Relaxed structures from a DFT study of gaseous IrCp(chd); name: (1,3-cyclohexadiene)(cyclopentadienyl)iridium

They can include metastable forms and fragments. An ion may have rearranged or come apart. Learned potentials proposed many of the starting structures.

The neutral form of IrCp(chd) (11 C, 13 H and 1 Ir atoms, singlet), relaxed in ωB97X-D3(BJ):
25
pbc="F F F"
Ir 0.366 0.189 0.358
C 1.175 0.901 2.353
C 0.056 0.026 2.528
C 0.395 -1.265 1.994
C 1.721 -1.155 1.449
C 2.204 0.171 1.686
H 1.227 1.941 2.671
H -0.884 0.285 3.014
H -0.217 -2.164 2.032
H 2.277 -1.957 0.966
H 3.183 0.554 1.403
C -2.113 -0.21 -1.386
C -1.005 -0.996 -2.104
C 0.357 -0.491 -1.647
C 0.62 0.932 -1.597
C -0.414 1.665 -0.927
C -1.486 0.817 -0.452
H -2.78 0.296 -2.107
H -2.749 -0.886 -0.793
H -1.078 -2.071 -1.875
H -1.091 -0.903 -3.202
H 1.204 -1.111 -1.964
H 1.55 1.404 -1.924
H -0.323 2.733 -0.711
H -2.192 1.298 0.236

The cation of IrCp(chd) (11 C, 13 H and 1 Ir atoms, charge +1, doublet), relaxed in ωB97X-D3(BJ):
25
pbc="F F F"
Ir 0.266 0.051 0.353
C 1.085 0.902 2.224
C 0.029 -0.016 2.54
C 0.429 -1.318 2.096
C 1.705 -1.198 1.458
C 2.12 0.172 1.555
H 1.097 1.967 2.454
H -0.895 0.225 3.065
H -0.155 -2.234 2.191
H 2.277 -2.012 1.013
H 3.059 0.584 1.187
C -2.081 -0.183 -1.342
C -0.97 -0.983 -2.063
C 0.421 -0.454 -1.748
C 0.653 0.936 -1.572
C -0.38 1.678 -0.9
C -1.521 0.942 -0.486
H -2.776 0.27 -2.07
H -2.692 -0.843 -0.709
H -1.017 -2.049 -1.795
H -1.1 -0.938 -3.158
H 1.261 -1.06 -2.1
H 1.622 1.398 -1.775
H -0.202 2.71 -0.587
H -2.232 1.452 0.171
